Relaxed crystal structures

La3BCCl3 (P21/m), relaxed in r2SCAN:
{"group": "P2_1/m", "cell": {"a": 8.306, "b": 3.787, "c": 11.409, "beta": 101.03}, "sites": [["La", "2e", 0.1043, 0.25, 0.3109], ["La", "2e", 0.2128, 0.25, 0.8982], ["La", "2e", 0.7069, 0.25, 0.3889], ["B", "2e", 0.035, 0.25, 0.5418], ["C", "2e", 0.1081, 0.25, 0.6801], ["Cl", "2e", 0.533, 0.25, 0.1351], ["Cl", "2e", 0.5943, 0.25, 0.6247], ["Cl", "2e", 0.8519, 0.25, 0.9038]]}

LaIr2B2C (I4/mmm), relaxed in PBEsol:
{"group": "I4/mmm", "cell": {"a": 3.847, "c": 10.448}, "sites": [["La", "2a", 0, 0, 0], ["Ir", "4d", 0, 0.5, 0.25], ["B", "4e", 0, 0, 0.3549], ["C", "2b", 0, 0, 0.5]]}
